Relaxed crystal structures

CaLaMg2Si2 (P4mm), relaxed in r2SCAN:
{"group": "P4mm", "cell": {"a": 4.381, "c": 7.445}, "sites": [["Ca", "1b", 0.5, 0.5, 0.345], ["La", "1a", 0, 0, 0.6517], ["Mg", "2c", 0.5, 0, 0.0029], ["Si", "1a", 0, 0, 0.2227], ["Si", "1b", 0.5, 0.5, 0.7645]]}

AcMgSi (P4/nmm), relaxed in r2SCAN:
{"group": "P4/nmm", "origin": 2, "cell": {"a": 4.462, "c": 7.971}, "sites": [["Ac", "2c", 0.25, 0.25, 0.6534], ["Mg", "2a", 0.75, 0.25, 0], ["Si", "2c", 0.25, 0.25, 0.2116]]}

CaMgSi (I4/mmm), relaxed in r2SCAN:
{"group": "I4/mmm", "cell": {"a": 4.258, "c": 15.485}, "sites": [["Ca", "4e", 0, 0, 0.3265], ["Mg", "4c", 0, 0.5, 0], ["Si", "4e", 0, 0, 0.1207]]}
